Relaxed structures: Hf4CoBi2

In Hf4CoBi2, one Co atom in 4 was replaced by Ru or Ir. All runs used one cell of 28 atoms, in which the atoms and the lattice relaxed.

Hf4CoBi2 (C2/c), relaxed in r2SCAN:
{"group": "C2/c", "cell": {"a": 12.164, "b": 11.021, "c": 5.154, "beta": 115.05}, "sites": [["Bi", "8f", 0.1394, 0.3607, 0.1394], ["Co", "4e", 0, 0, 0.25], ["Hf", "8f", 0.0814, 0.195, 0.5816], ["Hf", "8f", 0.195, 0.0814, 0.1952]]}

Hf4CoBi2 (C2/c), relaxed in PBEsol:
{"group": "C2/c", "cell": {"a": 12.055, "b": 10.928, "c": 5.095, "beta": 114.98}, "sites": [["Bi", "8f", 0.137, 0.363, 0.137], ["Co", "4e", 0, 0, 0.25], ["Hf", "8f", 0.0824, 0.1955, 0.5826], ["Hf", "8f", 0.1956, 0.0824, 0.1958]]}

Hf4CoBi2 (C2/c), relaxed in HSE06:
{"group": "C2/c", "cell": {"a": 12.142, "b": 10.977, "c": 5.196, "beta": 115.32}, "sites": [["Bi", "8f", 0.1387, 0.3613, 0.1388], ["Co", "4e", 0, 0, 0.75], ["Hf", "8f", 0.0813, 0.1948, 0.5814], ["Hf", "8f", 0.1948, 0.0813, 0.195]]}

Ru substituting for Co in Hf4CoBi2 (C2/c), 1 in 4, relaxed in r2SCAN:
{"group": "C2", "cell": {"a": 12.191, "b": 11.024, "c": 10.419, "beta": 115.29}, "sites": [["Bi", "4c", 0.139, 0.3601, 0.1933], ["Bi", "4c", 0.1392, 0.639, 0.4444], ["Bi", "4c", 0.1396, 0.6397, 0.9449], ["Bi", "4c", 0.1398, 0.3611, 0.6962], ["Co", "2a", 0, 0.0003, 0], ["Co", "4c", 0.0004, 0.0002, 0.7549], ["Hf", "4c", 0.0807, 0.8065, 0.1655], ["Hf", "4c", 0.081, 0.1934, 0.9154], ["Hf", "4c", 0.0831, 0.1987, 0.4155], ["Hf", "4c", 0.0834, 0.8013, 0.6678], ["Hf", "4c", 0.1934, 0.9194, 0.9716], ["Hf", "4c", 0.1936, 0.0808, 0.2219], ["Hf", "4c", 0.1987, 0.9165, 0.4733], ["Hf", "4c", 0.1988, 0.0833, 0.7256], ["Ru", "2b", 0, 0.9998, 0.5]]}

Ru substituting for Co in Hf4CoBi2 (C2/c), 1 in 4, relaxed in PBEsol:
{"group": "C2", "cell": {"a": 12.084, "b": 10.934, "c": 10.295, "beta": 115.21}, "sites": [["Bi", "4c", 0.1366, 0.3625, 0.192], ["Bi", "4c", 0.137, 0.6368, 0.4434], ["Bi", "4c", 0.1371, 0.6373, 0.9437], ["Bi", "4c", 0.1375, 0.3633, 0.6951], ["Co", "2a", 0, 0.0002, 0], ["Co", "4c", 0.0002, 0.0001, 0.7544], ["Hf", "4c", 0.0815, 0.8058, 0.1659], ["Hf", "4c", 0.082, 0.1941, 0.916], ["Hf", "4c", 0.0839, 0.1991, 0.4157], ["Hf", "4c", 0.0844, 0.8008, 0.6684], ["Hf", "4c", 0.1943, 0.0818, 0.2222], ["Hf", "4c", 0.1943, 0.9183, 0.9721], ["Hf", "4c", 0.1991, 0.9157, 0.4734], ["Hf", "4c", 0.1994, 0.0841, 0.726], ["Ru", "2b", 0, 0.9999, 0.5]]}

Ru substituting for Co in Hf4CoBi2 (C2/c), 1 in 4, relaxed in HSE06:
{"group": "C2", "cell": {"a": 12.177, "b": 10.985, "c": 10.503, "beta": 115.54}, "sites": [["Bi", "4c", 0.1379, 0.3605, 0.193], ["Bi", "4c", 0.1382, 0.638, 0.4439], ["Bi", "4c", 0.1392, 0.6395, 0.9448], ["Bi", "4c", 0.1396, 0.3617, 0.6958], ["Co", "2a", 0, 0.001, 0], ["Co", "4c", 0.0012, 0.0009, 0.7562], ["Hf", "4c", 0.08, 0.8072, 0.1657], ["Hf", "4c", 0.0807, 0.1921, 0.9148], ["Hf", "4c", 0.0833, 0.1986, 0.4161], ["Hf", "4c", 0.0837, 0.8015, 0.6673], ["Hf", "4c", 0.1926, 0.9199, 0.9708], ["Hf", "4c", 0.1931, 0.0805, 0.2223], ["Hf", "4c", 0.1988, 0.9161, 0.4738], ["Hf", "4c", 0.1992, 0.0831, 0.7249], ["Ru", "2b", 0, 0.9998, 0.5]]}

Ir substituting for Co in Hf4CoBi2 (C2/c), 1 in 4, relaxed in r2SCAN:
{"group": "C2", "cell": {"a": 12.202, "b": 11.05, "c": 10.361, "beta": 115.11}, "sites": [["Bi", "4c", 0.1391, 0.3599, 0.1935], ["Bi", "4c", 0.1396, 0.6395, 0.4448], ["Bi", "4c", 0.1397, 0.6398, 0.9449], ["Bi", "4c", 0.1402, 0.3608, 0.6962], ["Co", "2a", 0, 0.0003, 0], ["Co", "4c", 0.0008, 0.0001, 0.7545], ["Hf", "4c", 0.0804, 0.8066, 0.1662], ["Hf", "4c", 0.081, 0.193, 0.9148], ["Hf", "4c", 0.0833, 0.2005, 0.4156], ["Hf", "4c", 0.0841, 0.7996, 0.6681], ["Hf", "4c", 0.1932, 0.9194, 0.9707], ["Hf", "4c", 0.1932, 0.0807, 0.2225], ["Hf", "4c", 0.2003, 0.9163, 0.4742], ["Hf", "4c", 0.2005, 0.0838, 0.7266], ["Ir", "2b", 0, 0.9997, 0.5]]}

Ir substituting for Co in Hf4CoBi2 (C2/c), 1 in 4, relaxed in PBEsol:
{"group": "C2", "cell": {"a": 12.095, "b": 10.959, "c": 10.247, "beta": 115.04}, "sites": [["Bi", "4c", 0.1367, 0.3624, 0.1922], ["Bi", "4c", 0.1372, 0.6371, 0.4436], ["Bi", "4c", 0.1373, 0.6374, 0.9437], ["Bi", "4c", 0.1378, 0.3632, 0.6952], ["Co", "2a", 0, 0.0002, 0], ["Co", "4c", 0.0007, 0.0001, 0.7544], ["Hf", "4c", 0.0814, 0.806, 0.1666], ["Hf", "4c", 0.0821, 0.1938, 0.9154], ["Hf", "4c", 0.0842, 0.2009, 0.4159], ["Hf", "4c", 0.0851, 0.7991, 0.6687], ["Hf", "4c", 0.1937, 0.0816, 0.2226], ["Hf", "4c", 0.194, 0.9183, 0.9712], ["Hf", "4c", 0.2006, 0.9154, 0.4743], ["Hf", "4c", 0.2011, 0.0848, 0.7269], ["Ir", "2b", 0, 0.9998, 0.5]]}

Ir substituting for Co in Hf4CoBi2 (C2/c), 1 in 4, relaxed in HSE06:
{"group": "C2", "cell": {"a": 12.189, "b": 11.019, "c": 10.43, "beta": 115.33}, "sites": [["Bi", "4c", 0.138, 0.3603, 0.1934], ["Bi", "4c", 0.1388, 0.6387, 0.4444], ["Bi", "4c", 0.1394, 0.6396, 0.9448], ["Bi", "4c", 0.1402, 0.3614, 0.6959], ["Co", "2a", 0, 0.0007, 0], ["Co", "4c", 0.0017, 0.0006, 0.7553], ["Hf", "4c", 0.0796, 0.8073, 0.1666], ["Hf", "4c", 0.0806, 0.1917, 0.914], ["Hf", "4c", 0.0834, 0.2009, 0.4161], ["Hf", "4c", 0.0845, 0.7993, 0.6676], ["Hf", "4c", 0.1923, 0.92, 0.9698], ["Hf", "4c", 0.1926, 0.0803, 0.223], ["Hf", "4c", 0.2005, 0.9159, 0.4748], ["Hf", "4c", 0.2011, 0.0837, 0.7261], ["Ir", "2b", 0, 0.9997, 0.5]]}
